Relaxed structures from a DFT study of atomic H adsorbed on Mo(110) precovered with 23.2 B per nm²

They can include metastable forms and reference structures, such as a clean host or a free molecule. Learned potentials proposed many of the starting structures, and made any amorphous part.

A slab (B26HMo64), relaxed in rev-vdW-DF2 with the first 32 atoms held:
91
Lattice="10.9074 0 0 -3.6358 10.2836 0 0 0 22.5" pbc="T T F"
Mo 0 0 6
Mo 2.727 0 6
Mo 5.454 0 6
Mo 8.181 0 6
Mo -0.909 2.571 6
Mo 1.818 2.571 6
Mo 4.545 2.571 6
Mo 7.272 2.571 6
Mo -1.818 5.142 6
Mo 0.909 5.142 6
Mo 3.636 5.142 6
Mo 6.363 5.142 6
Mo -2.727 7.713 6
Mo 0 7.713 6
Mo 2.727 7.713 6
Mo 5.454 7.713 6
Mo 0.909 1.285 8.226
Mo 3.636 1.285 8.226
Mo 6.363 1.285 8.226
Mo 9.089 1.285 8.226
Mo 0 3.856 8.226
Mo 2.727 3.856 8.226
Mo 5.454 3.856 8.226
Mo 8.181 3.856 8.226
Mo -0.909 6.427 8.226
Mo 1.818 6.427 8.226
Mo 4.545 6.427 8.226
Mo 7.272 6.427 8.226
Mo -1.818 8.998 8.226
Mo 0.909 8.998 8.226
Mo 3.636 8.998 8.226
Mo 6.363 8.998 8.226
Mo 4.554 2.595 10.317
Mo 6.344 5.125 10.317
Mo -2.709 7.73 10.326
Mo -0.919 10.261 10.326
Mo 10.902 0.004 10.532
Mo 1.755 2.604 10.468
Mo 7.291 2.558 10.521
Mo -1.777 5.085 10.463
Mo 0.895 5.123 10.546
Mo 3.573 5.186 10.483
Mo 0.051 7.676 10.478
Mo 2.74 7.732 10.546
Mo 5.402 7.761 10.468
Mo 1.885 10.264 10.463
Mo 8.195 0.011 10.595
Mo 9.993 2.554 10.595
Mo 3.637 1.305 12.284
Mo 7.253 6.419 12.284
Mo 5.323 3.949 12.494
Mo -1.633 8.867 12.546
Mo 1.022 1.179 12.812
Mo 6.268 1.395 12.825
Mo 2.775 3.75 12.809
Mo 8.046 3.909 12.825
Mo -1.101 6.372 12.771
Mo 4.661 6.417 12.809
Mo 1.73 6.49 12.835
Mo 6.501 8.928 12.812
Mo 0.897 9.198 12.771
Mo -0.015 3.813 12.873
Mo 3.672 9.027 12.873
Mo 9.099 1.279 12.963
B 2.724 0.127 14.072
B 4.57 2.468 14.074
B 6.468 5.152 14.074
B 8.06 7.673 14.072
B 6.298 3.259 14.336
B 3.124 5.504 14.277
B -2.659 9.593 14.334
B 4.387 0.725 14.402
B 2.895 1.876 14.409
B 8.05 5.905 14.402
B 6.468 6.929 14.409
B 0.38 7.444 14.372
B 10.522 0.273 14.53
B 7.67 2.289 14.53
B 1.421 2.839 14.52
B 1.613 4.687 14.529
B -1.436 4.84 14.511
B 0.203 5.604 14.452
B 3.391 7.201 14.529
B 5.069 7.998 14.52
B 2.056 8.225 14.452
B 2.23 10.024 14.511
B 7.482 0.476 14.571
B -0.193 2.091 14.569
B 9.317 3.071 14.571
B 5.236 9.768 14.569
H 0.066 7.665 15.521

A slab (B26HMo64), relaxed in rev-vdW-DF2 with the first 32 atoms held:
91
Lattice="10.9074 0 0 -3.6358 10.2836 0 0 0 22.5" pbc="T T F"
Mo 0 0 6
Mo 2.727 0 6
Mo 5.454 0 6
Mo 8.181 0 6
Mo -0.909 2.571 6
Mo 1.818 2.571 6
Mo 4.545 2.571 6
Mo 7.272 2.571 6
Mo -1.818 5.142 6
Mo 0.909 5.142 6
Mo 3.636 5.142 6
Mo 6.363 5.142 6
Mo -2.727 7.713 6
Mo 0 7.713 6
Mo 2.727 7.713 6
Mo 5.454 7.713 6
Mo 0.909 1.285 8.226
Mo 3.636 1.285 8.226
Mo 6.363 1.285 8.226
Mo 9.089 1.285 8.226
Mo 0 3.856 8.226
Mo 2.727 3.856 8.226
Mo 5.454 3.856 8.226
Mo 8.181 3.856 8.226
Mo -0.909 6.427 8.226
Mo 1.818 6.427 8.226
Mo 4.545 6.427 8.226
Mo 7.272 6.427 8.226
Mo -1.818 8.998 8.226
Mo 0.909 8.998 8.226
Mo 3.636 8.998 8.226
Mo 6.363 8.998 8.226
Mo 4.556 2.589 10.323
Mo 6.346 5.129 10.324
Mo -2.71 7.731 10.32
Mo -0.915 10.259 10.32
Mo 10.892 0.013 10.525
Mo 1.757 2.595 10.476
Mo 7.285 2.561 10.531
Mo -1.77 5.092 10.471
Mo 0.891 5.11 10.524
Mo 3.59 5.172 10.47
Mo 0.043 7.674 10.469
Mo 2.743 7.737 10.539
Mo 5.401 7.767 10.471
Mo 1.886 10.25 10.478
Mo 8.192 0.012 10.596
Mo 9.989 2.558 10.6
Mo 3.646 1.27 12.288
Mo 7.273 6.437 12.285
Mo 5.314 3.954 12.509
Mo -1.68 8.908 12.504
Mo 1.777 6.366 12.647
Mo 1.013 1.18 12.824
Mo 6.262 1.401 12.814
Mo 2.78 3.706 12.826
Mo 8.05 3.93 12.81
Mo -1.056 6.442 12.827
Mo 4.678 6.435 12.805
Mo 6.476 8.942 12.811
Mo 0.869 9.102 12.829
Mo -0.013 3.846 12.921
Mo 3.624 9.036 12.947
Mo 9.095 1.295 12.953
B 2.709 0.107 14.076
B 4.56 2.458 14.068
B 6.473 5.17 14.069
B 8.056 7.714 14.077
B 6.303 3.269 14.34
B 3.116 5.515 14.25
B 0.54 7.365 14.287
B -2.677 9.588 14.339
B 4.374 0.706 14.401
B 2.889 1.857 14.397
B 8.061 5.931 14.402
B 6.473 6.945 14.406
B 10.508 0.286 14.547
B 7.674 2.309 14.531
B 1.418 2.833 14.51
B 1.622 4.69 14.518
B -1.438 4.868 14.512
B 0.252 5.676 14.524
B 3.386 7.2 14.491
B 5.074 8.004 14.503
B 7.489 0.502 14.551
B -0.201 2.1 14.576
B 9.316 3.095 14.571
B 2.026 8.225 14.637
B 5.23 9.787 14.579
B 2.204 10.019 14.623
H 2.15 9.177 15.656

A slab (B26HMo64), relaxed in rev-vdW-DF2 with the first 32 atoms held:
91
Lattice="10.9074 0 0 -3.6358 10.2836 0 0 0 22.5" pbc="T T F"
Mo 0 0 6
Mo 2.727 0 6
Mo 5.454 0 6
Mo 8.181 0 6
Mo -0.909 2.571 6
Mo 1.818 2.571 6
Mo 4.545 2.571 6
Mo 7.272 2.571 6
Mo -1.818 5.142 6
Mo 0.909 5.142 6
Mo 3.636 5.142 6
Mo 6.363 5.142 6
Mo -2.727 7.713 6
Mo 0 7.713 6
Mo 2.727 7.713 6
Mo 5.454 7.713 6
Mo 0.909 1.285 8.226
Mo 3.636 1.285 8.226
Mo 6.363 1.285 8.226
Mo 9.089 1.285 8.226
Mo 0 3.856 8.226
Mo 2.727 3.856 8.226
Mo 5.454 3.856 8.226
Mo 8.181 3.856 8.226
Mo -0.909 6.427 8.226
Mo 1.818 6.427 8.226
Mo 4.545 6.427 8.226
Mo 7.272 6.427 8.226
Mo -1.818 8.998 8.226
Mo 0.909 8.998 8.226
Mo 3.636 8.998 8.226
Mo 6.363 8.998 8.226
Mo 4.554 2.591 10.32
Mo 6.348 5.127 10.316
Mo -2.713 7.734 10.321
Mo -0.915 10.263 10.321
Mo 10.898 0.01 10.523
Mo 1.757 2.602 10.474
Mo 7.289 2.559 10.518
Mo -1.768 5.092 10.475
Mo 0.89 5.115 10.537
Mo 3.585 5.18 10.482
Mo 0.049 7.678 10.479
Mo 2.745 7.741 10.532
Mo 5.403 7.764 10.476
Mo 1.882 10.251 10.468
Mo 8.193 0.012 10.598
Mo 9.989 2.555 10.603
Mo 3.639 1.285 12.287
Mo 7.269 6.426 12.282
Mo 5.322 3.945 12.496
Mo -1.686 8.898 12.511
Mo 1.818 6.433 12.686
Mo 1.007 1.177 12.806
Mo 6.275 1.38 12.804
Mo 2.783 3.717 12.827
Mo 8.055 3.917 12.81
Mo -1.054 6.431 12.825
Mo 4.684 6.397 12.812
Mo 0.864 9.139 12.822
Mo 9.105 1.318 12.928
Mo -0.001 3.85 12.917
Mo 6.47 8.924 12.851
Mo 3.669 9.015 12.931
B 2.706 0.114 14.076
B 4.577 2.453 14.069
B 6.48 5.151 14.068
B 8.067 7.682 14.065
B 6.302 3.253 14.332
B 3.127 5.499 14.266
B 0.51 7.354 14.27
B -2.666 9.604 14.338
B 4.384 0.707 14.409
B 2.896 1.861 14.403
B 8.066 5.907 14.397
B 6.487 6.925 14.387
B 10.509 0.283 14.535
B 7.671 2.29 14.532
B 1.423 2.825 14.507
B 1.624 4.694 14.521
B -1.439 4.848 14.509
B 0.245 5.666 14.525
B 3.393 7.187 14.521
B 2.019 8.164 14.518
B 2.222 10.03 14.512
B 7.471 0.49 14.561
B -0.192 2.097 14.568
B 9.318 3.082 14.571
B 5.076 7.989 14.573
B 5.236 9.787 14.626
H 5.133 8.802 15.631

A slab (B26HMo64), relaxed in rev-vdW-DF2 with the first 32 atoms held:
91
Lattice="10.9074 0 0 -3.6358 10.2836 0 0 0 22.5" pbc="T T F"
Mo 0 0 6
Mo 2.727 0 6
Mo 5.454 0 6
Mo 8.181 0 6
Mo -0.909 2.571 6
Mo 1.818 2.571 6
Mo 4.545 2.571 6
Mo 7.272 2.571 6
Mo -1.818 5.142 6
Mo 0.909 5.142 6
Mo 3.636 5.142 6
Mo 6.363 5.142 6
Mo -2.727 7.713 6
Mo 0 7.713 6
Mo 2.727 7.713 6
Mo 5.454 7.713 6
Mo 0.909 1.285 8.226
Mo 3.636 1.285 8.226
Mo 6.363 1.285 8.226
Mo 9.089 1.285 8.226
Mo 0 3.856 8.226
Mo 2.727 3.856 8.226
Mo 5.454 3.856 8.226
Mo 8.181 3.856 8.226
Mo -0.909 6.427 8.226
Mo 1.818 6.427 8.226
Mo 4.545 6.427 8.226
Mo 7.272 6.427 8.226
Mo -1.818 8.998 8.226
Mo 0.909 8.998 8.226
Mo 3.636 8.998 8.226
Mo 6.363 8.998 8.226
Mo 4.551 2.59 10.321
Mo 6.349 5.116 10.321
Mo -2.706 7.729 10.312
Mo -0.917 10.266 10.319
Mo 10.891 0.013 10.517
Mo 1.752 2.603 10.47
Mo 7.281 2.562 10.527
Mo -1.77 5.089 10.491
Mo 0.887 5.115 10.54
Mo 3.588 5.174 10.473
Mo 0.051 7.678 10.478
Mo 2.747 7.739 10.531
Mo 5.403 7.766 10.47
Mo 1.879 10.252 10.469
Mo 8.191 0.014 10.594
Mo 9.987 2.561 10.605
Mo 3.635 1.283 12.289
Mo 7.267 6.443 12.267
Mo 5.32 3.958 12.513
Mo -1.689 8.906 12.492
Mo 1.837 6.438 12.671
Mo 1 1.193 12.806
Mo 6.267 1.387 12.788
Mo 2.769 3.714 12.805
Mo 4.691 6.427 12.815
Mo 6.489 8.937 12.812
Mo 0.848 9.126 12.821
Mo 9.075 1.258 12.92
Mo 8.059 3.949 12.903
Mo -1.057 6.436 12.856
Mo 3.635 9.008 12.916
Mo -0.031 3.842 12.959
B 2.692 0.112 14.07
B 4.574 2.45 14.085
B 6.46 5.191 14.052
B 8.067 7.704 14.064
B 6.276 3.22 14.34
B 3.136 5.497 14.268
B 0.521 7.353 14.266
B -2.663 9.605 14.328
B 4.373 0.698 14.408
B 2.894 1.856 14.415
B 8.038 5.941 14.353
B 6.473 6.955 14.388
B 10.505 0.276 14.537
B 7.659 2.266 14.536
B 1.431 2.82 14.515
B 9.305 3.005 14.532
B 1.643 4.677 14.519
B 0.284 5.666 14.499
B 3.399 7.187 14.525
B 5.069 8.008 14.503
B 2.019 8.159 14.518
B 2.208 10.025 14.505
B 7.46 0.469 14.569
B -0.2 2.072 14.578
B -1.436 4.872 14.636
B 5.226 9.774 14.566
H -1.288 4.791 15.847

A slab (B26HMo64), relaxed in rev-vdW-DF2 with the first 32 atoms held:
91
Lattice="10.9074 0 0 -3.6358 10.2836 0 0 0 22.5" pbc="T T F"
Mo 0 0 6
Mo 2.727 0 6
Mo 5.454 0 6
Mo 8.181 0 6
Mo -0.909 2.571 6
Mo 1.818 2.571 6
Mo 4.545 2.571 6
Mo 7.272 2.571 6
Mo -1.818 5.142 6
Mo 0.909 5.142 6
Mo 3.636 5.142 6
Mo 6.363 5.142 6
Mo -2.727 7.713 6
Mo 0 7.713 6
Mo 2.727 7.713 6
Mo 5.454 7.713 6
Mo 0.909 1.285 8.226
Mo 3.636 1.285 8.226
Mo 6.363 1.285 8.226
Mo 9.089 1.285 8.226
Mo 0 3.856 8.226
Mo 2.727 3.856 8.226
Mo 5.454 3.856 8.226
Mo 8.181 3.856 8.226
Mo -0.909 6.427 8.226
Mo 1.818 6.427 8.226
Mo 4.545 6.427 8.226
Mo 7.272 6.427 8.226
Mo -1.818 8.998 8.226
Mo 0.909 8.998 8.226
Mo 3.636 8.998 8.226
Mo 6.363 8.998 8.226
Mo 4.553 2.593 10.319
Mo 6.343 5.126 10.321
Mo -2.712 7.729 10.322
Mo -0.918 10.259 10.325
Mo 10.897 0.007 10.529
Mo 1.757 2.6 10.467
Mo 7.288 2.56 10.525
Mo -1.778 5.09 10.464
Mo 0.893 5.116 10.527
Mo 3.579 5.182 10.479
Mo 0.054 7.677 10.478
Mo 2.742 7.736 10.543
Mo 5.401 7.763 10.473
Mo 1.884 10.255 10.472
Mo 8.193 0.015 10.6
Mo 9.99 2.558 10.599
Mo 3.64 1.291 12.287
Mo 7.266 6.427 12.288
Mo 5.318 3.954 12.503
Mo -1.664 8.881 12.525
Mo 1.017 1.185 12.815
Mo 6.266 1.391 12.814
Mo 2.77 3.724 12.811
Mo 8.053 3.924 12.825
Mo -1.066 6.39 12.776
Mo 1.765 6.418 12.756
Mo 4.676 6.421 12.82
Mo 6.494 8.933 12.812
Mo 0.862 9.179 12.827
Mo -0.023 3.805 12.866
Mo 3.656 9.014 12.892
Mo 9.089 1.276 12.968
B 2.709 0.121 14.076
B 4.566 2.461 14.073
B 6.476 5.159 14.075
B 8.063 7.685 14.076
B 6.299 3.26 14.338
B 3.117 5.503 14.28
B 0.481 7.383 14.296
B -2.664 9.595 14.339
B 4.379 0.719 14.408
B 2.887 1.87 14.401
B 8.064 5.915 14.407
B 6.474 6.932 14.409
B 10.517 0.278 14.534
B 7.669 2.295 14.529
B 1.414 2.839 14.509
B 1.612 4.69 14.512
B -1.427 4.86 14.522
B 3.389 7.196 14.529
B 5.078 8.003 14.518
B 2.037 8.194 14.478
B 2.228 10.034 14.512
B 7.473 0.477 14.575
B -0.197 2.096 14.572
B 9.318 3.083 14.566
B 0.212 5.664 14.559
B 5.231 9.769 14.573
H 0.306 6.788 15.456
